Relaxed surfaces of Ti7C6N (R-3)

Miller indices refer to the conventional cell with roughly a = 8.1 Å, c = 7.5 Å. A slab's termination, or an adsorbate's site, needn't be the most stable one. Unless it was free, the lattice is the bulk crystal's, which may come from another functional.

A (3-2-12) slab (24 C, 4 N and 28 Ti atoms), relaxed in r2SCAN:
56
Lattice="6.8194 0 0 -1.3649 9.548 0 0 0 21.1787" pbc="T T F"
C 4.776 0.686 7.33
C 0.68 2.047 7.332
C -0.682 4.768 7.316
C 2.049 6.13 7.327
C 4.772 7.5 7.332
C 0.677 8.875 7.329
Ti 2.729 1.378 7.443
Ti 5.445 2.735 7.443
N 3.409 3.411 7.367
Ti 1.374 4.087 7.443
Ti 4.088 5.44 7.443
Ti -0.004 6.817 7.427
Ti 2.727 8.182 7.428
Ti 0.002 0.001 7.464
N 6.818 0 9.492
Ti 4.77 0.682 9.526
C 2.726 1.364 9.5
Ti 0.683 2.049 9.528
C 5.454 2.723 9.499
Ti 3.411 3.413 9.533
C 1.366 4.091 9.504
Ti -0.681 4.775 9.529
C 4.088 5.457 9.505
Ti 2.042 6.138 9.528
C 0.002 6.824 9.507
Ti 4.769 7.498 9.525
C 2.727 8.184 9.507
Ti 0.685 8.861 9.525
Ti 5.453 2.725 11.646
Ti 0.003 -0.001 11.65
C 4.777 0.681 11.674
Ti 2.726 1.362 11.65
C 0.679 2.047 11.674
C 3.41 3.415 11.68
Ti 1.361 4.089 11.65
C -0.681 4.774 11.679
Ti 4.094 5.456 11.652
N 2.046 6.138 11.687
Ti -0.005 6.824 11.654
C 4.773 7.501 11.672
Ti 2.73 8.187 11.654
C 0.678 8.862 11.672
Ti 4.777 0.697 13.736
Ti 0.671 2.051 13.736
Ti 3.419 3.403 13.736
Ti 6.136 4.759 13.735
Ti 2.043 6.137 13.714
N 5.456 2.727 13.812
C 1.365 4.091 13.847
C 4.088 5.452 13.849
C 0.003 6.811 13.85
Ti 4.773 7.503 13.75
C 2.728 8.186 13.846
Ti 0.684 8.869 13.751
C 6.816 0.007 13.852
C 2.726 1.37 13.863

A (3-2-12) slab with H added as an adsorbate (24 C, 1 H, 4 N and 28 Ti atoms), relaxed in r2SCAN with the first 28 atoms held:
57
Lattice="6.8194 0 0 -1.3649 9.548 0 0 0 21.1787" pbc="T T F"
C 4.776 0.686 6.08
C 0.68 2.047 6.082
N 3.409 3.411 6.117
C -0.682 4.768 6.066
C 2.049 6.13 6.077
C 4.772 7.5 6.082
C 0.677 8.875 6.079
Ti 0.002 0.001 6.214
Ti 2.729 1.378 6.193
Ti 5.445 2.735 6.193
Ti 1.374 4.087 6.193
Ti 4.088 5.44 6.193
Ti -0.004 6.817 6.177
Ti 2.727 8.182 6.178
N 6.818 0 8.242
C 2.726 1.364 8.25
C 5.454 2.723 8.249
Ti 4.77 0.682 8.276
Ti 0.683 2.049 8.278
Ti 3.411 3.413 8.283
C 1.366 4.091 8.254
Ti -0.681 4.775 8.279
C 4.088 5.457 8.255
Ti 2.042 6.138 8.278
C 0.002 6.824 8.257
Ti 4.769 7.498 8.275
C 2.727 8.184 8.257
Ti 0.685 8.861 8.275
C 4.774 0.68 10.43
Ti 2.728 1.36 10.403
C 0.682 2.048 10.433
Ti 5.45 2.73 10.388
C 3.409 3.414 10.439
Ti 1.362 4.093 10.396
C -0.681 4.779 10.426
Ti 4.097 5.464 10.389
N 2.046 6.139 10.432
Ti -0.009 6.818 10.39
C 4.771 7.499 10.419
Ti 2.73 8.182 10.397
C 0.677 8.864 10.429
Ti -1.36 9.544 10.388
Ti 4.815 0.671 12.469
Ti 0.625 2.074 12.471
Ti 3.43 3.457 12.475
Ti -0.681 4.769 12.48
Ti 2.041 6.14 12.458
Ti 4.768 7.499 12.493
Ti 0.667 8.824 12.486
C 6.802 0.007 12.6
N 5.467 2.736 12.565
C 1.36 4.105 12.595
C 4.087 5.454 12.605
C 0.001 6.817 12.602
C 2.729 8.179 12.595
C 2.719 1.38 12.684
H 2.846 1.191 13.78
